Relaxed surfaces of Mg2ZnP2 (P3m1)

Miller indices refer to the conventional cell with roughly a = 4.0 Å, c = 6.5 Å. A slab's termination, or an adsorbate's site, needn't be the most stable one. Unless it was free, the lattice is the bulk crystal's, which may come from another functional.

A (01-11) slab (10 Mg, 10 P and 5 Zn atoms), relaxed in r2SCAN with the first 9 atoms held:
25
Lattice="4.0154 0 0 -2.0077 7.4162 0 0 0 28.4674" pbc="T T F"
P 0 3.525 11.479
Mg 2.008 4.841 12.093
Zn 0 0.09 13.303
P 2.008 1.313 13.966
Mg 0 3.304 14.222
P 2.008 5.156 14.551
Mg 0 6.472 15.165
Zn 2.008 1.721 16.374
P 0 2.944 17.038
Zn 2.008 4.27 7.544
P 0 5.514 7.821
P 2.008 1.921 8.186
Mg 0 0.123 8.261
Mg 0 3.135 9.03
Zn 0 5.825 10.226
P 2.008 7.102 10.893
Mg 2.008 1.68 11.123
Mg 2.008 4.93 17.389
P 0 6.835 17.618
Mg 0 0.739 18.328
Zn 0 3.446 19.392
P 2.008 4.565 20.159
Mg 0 6.496 20.23
P 0 0.908 20.845
Mg 2.008 2.283 21.181

A (11-20) slab (12 Mg, 12 P and 6 Zn atoms), relaxed in r2SCAN:
30
Lattice="6.5504 0 0 0 6.9549 0 0 0 24.3585" pbc="T T F"
Mg 2.448 2.362 6.999
P 1.688 4.747 7.014
P 4.982 2.242 7.131
Zn 4.062 4.434 7.488
Mg 6.537 6.906 7.559
Mg 0.115 3.51 8.892
P 1.583 1.222 9.073
Zn 4.183 1.23 9.131
Mg 2.392 5.825 9.165
P 4.961 5.804 9.226
Mg 6.549 0.002 11.246
Mg 2.378 2.328 11.164
P 4.942 2.297 11.186
Zn 4.16 4.599 11.231
P 1.521 4.653 11.173
Zn 4.16 1.122 13.127
Mg 6.549 3.479 13.112
P 1.521 1.175 13.185
Mg 2.378 5.806 13.195
P 4.942 5.775 13.172
P 4.961 2.326 15.132
Mg 2.392 2.348 15.193
Zn 4.183 4.708 15.228
P 1.583 4.7 15.285
Mg 0.115 0.032 15.467
Mg 6.537 3.429 16.799
Zn 4.062 0.957 16.871
P 4.982 5.72 17.227
P 1.688 1.27 17.345
Mg 2.448 5.839 17.359

A (0001) slab (4 Mg, 4 P and 2 Zn atoms), relaxed in r2SCAN with the first 4 atoms held:
10
Lattice="4.0154 0 0 -2.0077 3.4774 0 0 0 25.634" pbc="T T F"
P 0 2.318 11.049
Mg 2.008 1.159 11.924
Zn 0 2.318 13.71
P 2.008 1.159 14.479
Zn 0 2.318 7.482
P 2.008 1.159 7.812
Mg 0 0 9.541
Mg 0 0 16.071
P 0 2.318 17.647
Mg 2.008 1.159 18.367

A (01-12) slab (24 Mg, 24 P and 12 Zn atoms), relaxed in r2SCAN with the first 30 atoms held:
60
Lattice="8.0308 0 0 0 9.5539 0 0 0 28.6252" pbc="T T F"
P 2.008 6.956 11.645
P 6.023 6.956 11.645
Mg 0 8.399 11.803
Mg 4.015 8.399 11.803
Mg 0 5.096 11.928
Mg 4.015 5.096 11.928
Zn 0 1.758 12.092
Zn 4.015 1.758 12.092
P 2.008 3.129 12.327
P 6.023 3.129 12.327
P 0 9.487 14.029
P 4.015 9.487 14.029
Mg 2.008 1.376 14.187
Mg 6.023 1.376 14.187
Mg 2.008 7.628 14.313
Mg 6.023 7.628 14.313
Zn 2.008 4.289 14.476
Zn 6.023 4.289 14.476
P 0 5.66 14.711
P 4.015 5.66 14.711
P 2.008 2.465 16.413
P 6.023 2.465 16.413
Mg 0 3.908 16.571
Mg 4.015 3.908 16.571
Mg 0 0.605 16.697
Mg 4.015 0.605 16.697
Zn 0 6.82 16.86
Zn 4.015 6.82 16.86
P 2.008 8.192 17.095
P 6.023 8.192 17.095
P 1.952 7.484 7.535
P 6.079 7.484 7.535
Zn 0 6.122 7.726
Zn 4.015 6.397 7.703
Mg 0 8.989 7.668
P 0 4.209 9.121
P 4.015 4.376 9.069
Mg 1.978 5.72 9.495
Mg 6.053 5.72 9.495
Mg 2.083 2.622 9.715
Mg 5.948 2.622 9.715
Zn 2.094 8.717 9.666
Zn 5.937 8.717 9.666
P 0 0.619 9.89
P 4.015 0.64 9.937
P 4.015 4.933 18.811
P 0 5.068 18.886
Mg 2.075 3.057 18.953
Mg 5.955 3.057 18.953
Mg 2.14 6.512 19.079
Mg 5.891 6.512 19.079
Zn 1.957 9.438 19.188
Zn 6.074 9.438 19.188
P 4.015 1.205 19.449
P 0 1.38 19.394
Mg 0 6.334 21.1
Mg 4.015 9.009 21.23
P 1.928 7.832 21.262
P 6.103 7.832 21.262
Mg 0 9.358 21.28
